Relaxed surfaces of AgSb2O6 (C2/c)

Miller indices refer to the conventional cell with roughly a = 5.2 Å, b = 9.2 Å, c = 9.6 Å, beta = 93.3°. A slab's termination, or an adsorbate's site, needn't be the most stable one. Unless it was free, the lattice is the bulk crystal's, which may come from another functional.

A (001) slab with H added as an adsorbate (4 Ag, 1 H, 24 O and 8 Sb atoms), relaxed in r2SCAN with the first 11 atoms held:
37
Lattice="5.2242 0 0 0 9.2535 0 0 0 23.9931" pbc="T T F"
Ag 5.062 8.908 6.394
O 0.846 1.455 7.245
O 3.461 6.131 7.234
O 3.469 2.5 7.337
O 0.856 7.166 7.35
O 3.029 8.945 7.333
O 0.482 4.321 7.365
Sb 2.436 1.245 8.392
Sb 5.09 2.78 8.353
Sb 5.026 5.836 8.352
Sb 2.496 7.366 8.394
O 1.493 6.002 9.446
O 4.15 1.335 9.462
O 1.501 2.612 9.5
O 4.311 4.303 9.496
O 4.142 7.245 9.5
O 1.715 8.93 9.47
Ag 2.543 4.257 10.694
Ag 5.17 8.836 10.719
O 0.992 1.163 12.033
O 3.427 8.714 12.049
O 0.8 4.147 12.052
O 3.56 5.743 12.087
O 0.983 7.054 12.079
O 3.634 2.378 12.172
Sb 2.658 0.951 13.108
Sb 0.118 2.6 13.089
Sb 0.024 5.677 13.151
Sb 2.635 7.188 13.172
O 1.696 2.275 14.229
O 4.738 4.066 14.249
O 2.013 8.744 14.199
O 4.346 1.194 14.311
O 1.621 5.896 14.283
O 4.242 6.943 14.25
H 4.844 0.395 14.559
Ag 2.658 4.126 15.125

A (001) slab with H added as an adsorbate (4 Ag, 1 H, 24 O and 8 Sb atoms, net moment 1 μB), relaxed in r2SCAN with the first 11 atoms held:
37
Lattice="5.2242 0 0 0 9.2535 0 0 0 23.9931" pbc="T T F"
Ag 5.062 8.908 6.394
O 0.846 1.455 7.245
O 3.461 6.131 7.234
O 3.469 2.5 7.337
O 0.856 7.166 7.35
O 3.029 8.945 7.333
O 0.482 4.321 7.365
Sb 2.436 1.245 8.392
Sb 5.09 2.78 8.353
Sb 5.026 5.836 8.352
Sb 2.496 7.366 8.394
O 4.171 1.325 9.49
O 1.483 2.584 9.474
O 4.303 4.324 9.499
O 1.518 5.993 9.491
O 4.134 7.235 9.474
O 1.695 8.95 9.464
Ag 2.549 4.586 10.716
Ag 5.206 9.161 10.725
O 3.487 0.175 12.025
O 1.107 2.036 12.14
O 3.589 3.231 12.089
O 1.028 7.807 12.087
O 0.882 4.868 12.161
O 3.625 6.516 12.154
Sb 2.772 1.692 13.099
Sb 0.067 3.351 13.13
Sb 0.057 6.448 13.208
Sb 2.724 7.943 13.214
O 2.079 0.262 14.19
O 4.332 2.044 14.217
O 4.786 4.843 14.311
O 1.665 6.684 14.306
O 4.293 7.694 14.346
O 1.682 2.982 14.493
H 1.326 2.359 15.151
Ag 2.742 4.98 15.193

A (001) slab with H added as an adsorbate (4 Ag, 1 H, 24 O and 8 Sb atoms, net moment 1 μB), relaxed in r2SCAN with the first 11 atoms held:
37
Lattice="5.2242 0 0 0 9.2535 0 0 0 23.9931" pbc="T T F"
Ag 5.062 8.908 6.394
O 0.846 1.455 7.245
O 3.461 6.131 7.234
O 3.469 2.5 7.337
O 0.856 7.166 7.35
O 3.029 8.945 7.333
O 0.482 4.321 7.365
Sb 2.436 1.245 8.392
Sb 5.09 2.78 8.353
Sb 5.026 5.836 8.352
Sb 2.496 7.366 8.394
O 4.174 1.308 9.482
O 1.485 2.581 9.475
O 4.31 4.312 9.5
O 1.504 6.007 9.488
O 4.125 7.232 9.478
O 1.682 8.954 9.46
Ag 2.588 4.577 10.741
Ag 5.221 9.177 10.747
O 3.527 0.185 12.071
O 1.082 1.923 12.096
O 0.886 4.862 12.097
O 3.659 6.496 12.138
O 1.048 7.807 12.082
O 3.711 3.123 12.193
Sb 2.724 1.694 13.142
Sb 0.212 3.331 13.146
Sb 0.091 6.412 13.186
Sb 2.754 7.917 13.192
O 2.106 0.209 14.214
O 4.415 1.928 14.34
O 1.788 3.006 14.311
O 4.82 4.803 14.296
O 1.715 6.631 14.267
O 4.349 7.701 14.308
H 4.911 1.117 14.558
Ag 2.738 4.875 15.172

A (001) slab with H added as an adsorbate (4 Ag, 1 H, 24 O and 8 Sb atoms, net moment 1 μB), relaxed in r2SCAN with the first 11 atoms held:
37
Lattice="5.2242 0 0 0 9.2535 0 0 0 23.9931" pbc="T T F"
Ag 5.062 8.908 6.394
O 0.846 1.455 7.245
O 3.461 6.131 7.234
O 3.469 2.5 7.337
O 0.856 7.166 7.35
O 3.029 8.945 7.333
O 0.482 4.321 7.365
Sb 2.436 1.245 8.392
Sb 5.09 2.78 8.353
Sb 5.026 5.836 8.352
Sb 2.496 7.366 8.394
O 4.152 1.355 9.493
O 1.474 2.586 9.477
O 4.273 4.332 9.491
O 1.537 5.956 9.486
O 4.142 7.23 9.473
O 1.727 8.937 9.465
Ag 2.568 4.584 10.736
Ag 5.196 9.202 10.744
O 3.367 0.225 12.106
O 1.03 1.904 12.129
O 3.623 3.244 12.065
O 0.906 4.837 12.133
O 3.695 6.504 12.1
O 1.056 7.809 12.103
Sb 2.702 1.805 13.127
Sb 2.764 7.892 13.132
Sb 0.11 3.304 13.184
Sb 0.106 6.418 13.196
O 4.279 2.026 14.23
O 2.065 0.219 14.324
O 1.697 3.025 14.331
O 4.78 4.855 14.285
O 1.722 6.674 14.291
O 4.32 7.717 14.289
Ag 2.705 4.845 15.14
H 2.496 0.222 15.192

A (001) slab with H added as an adsorbate (4 Ag, 1 H, 24 O and 8 Sb atoms, net moment 1 μB), relaxed in r2SCAN with the first 11 atoms held:
37
Lattice="5.2242 0 0 0 9.2535 0 0 0 23.9931" pbc="T T F"
Ag 5.062 8.908 6.394
O 0.846 1.455 7.245
O 3.461 6.131 7.234
O 3.469 2.5 7.337
O 0.856 7.166 7.35
O 3.029 8.945 7.333
O 0.482 4.321 7.365
Sb 2.436 1.245 8.392
Sb 5.09 2.78 8.353
Sb 5.026 5.836 8.352
Sb 2.496 7.366 8.394
O 4.155 1.351 9.486
O 1.477 2.585 9.474
O 4.288 4.324 9.497
O 1.534 5.961 9.486
O 4.132 7.217 9.488
O 1.714 8.943 9.464
Ag 2.574 4.559 10.729
Ag 5.201 9.226 10.735
O 3.484 0.271 12.097
O 1.042 1.957 12.129
O 3.595 3.253 12.124
O 0.887 4.826 12.091
O 1.062 7.811 12.051
O 3.707 6.615 12.219
Sb 0.188 6.387 13.12
Sb 2.667 1.793 13.219
Sb 0.087 3.304 13.195
Sb 2.731 8.034 13.151
O 2.057 0.228 14.243
O 4.28 2.049 14.278
O 4.794 4.92 14.27
O 1.766 6.702 14.257
O 1.664 3.073 14.36
O 4.425 7.799 14.355
H 4.928 8.595 14.599
Ag 2.72 4.846 15.159

A (001) slab with H added as an adsorbate (4 Ag, 1 H, 24 O and 8 Sb atoms, net moment 1 μB), relaxed in r2SCAN with the first 11 atoms held:
37
Lattice="5.2242 0 0 0 9.2535 0 0 0 23.9931" pbc="T T F"
Ag 5.062 8.908 6.394
O 0.846 1.455 7.245
O 3.461 6.131 7.234
O 3.469 2.5 7.337
O 0.856 7.166 7.35
O 3.029 8.945 7.333
O 0.482 4.321 7.365
Sb 2.436 1.245 8.392
Sb 5.09 2.78 8.353
Sb 5.026 5.836 8.352
Sb 2.496 7.366 8.394
O 4.151 1.356 9.494
O 1.476 2.588 9.475
O 4.274 4.333 9.493
O 1.538 5.954 9.485
O 4.142 7.229 9.474
O 1.729 8.936 9.466
Ag 2.556 4.588 10.733
Ag 5.192 9.202 10.743
O 3.364 0.244 12.132
O 1.001 1.926 12.118
O 3.583 3.254 12.069
O 0.878 4.846 12.118
O 3.666 6.521 12.107
O 1.05 7.805 12.085
Sb 2.663 1.812 13.139
Sb 2.747 7.913 13.147
Sb 0.075 3.321 13.17
Sb 0.091 6.426 13.175
O 4.263 2.019 14.215
O 2.001 0.223 14.315
O 1.657 3.038 14.328
O 4.746 4.873 14.27
O 1.706 6.681 14.284
O 4.347 7.773 14.259
H 1.042 0.188 14.49
Ag 2.675 4.852 15.169

A (001) slab (4 Ag, 24 O and 8 Sb atoms), relaxed in r2SCAN with the first 11 atoms held:
36
Lattice="5.2242 0 0 0 9.2535 0 0 0 23.9931" pbc="T T F"
Ag 5.062 8.908 6.394
O 0.846 1.455 7.245
O 3.461 6.131 7.234
O 3.469 2.5 7.337
O 0.856 7.166 7.35
O 3.029 8.945 7.333
O 0.482 4.321 7.365
Sb 2.436 1.245 8.392
Sb 5.09 2.78 8.353
Sb 5.026 5.836 8.352
Sb 2.496 7.366 8.394
O 4.185 1.313 9.483
O 1.487 2.597 9.459
O 4.268 4.332 9.491
O 1.548 5.958 9.491
O 4.145 7.244 9.456
O 1.672 8.959 9.467
Ag 2.595 4.627 10.741
Ag 0.006 0.001 10.753
O 3.559 0.297 12.008
O 1.112 2.03 12.039
O 3.636 3.318 12.015
O 0.932 4.923 12.028
O 3.682 6.641 12.039
O 1.055 7.928 12.006
Sb 2.734 1.849 13.144
Sb 0.163 3.385 13.102
Sb 0.108 6.519 13.1
Sb 2.801 8.047 13.146
O 2.122 0.308 14.136
O 1.746 6.718 14.148
O 4.353 2.134 14.161
O 4.795 4.94 14.158
O 1.752 3.175 14.25
O 4.368 7.753 14.261
Ag 2.761 4.975 15.102
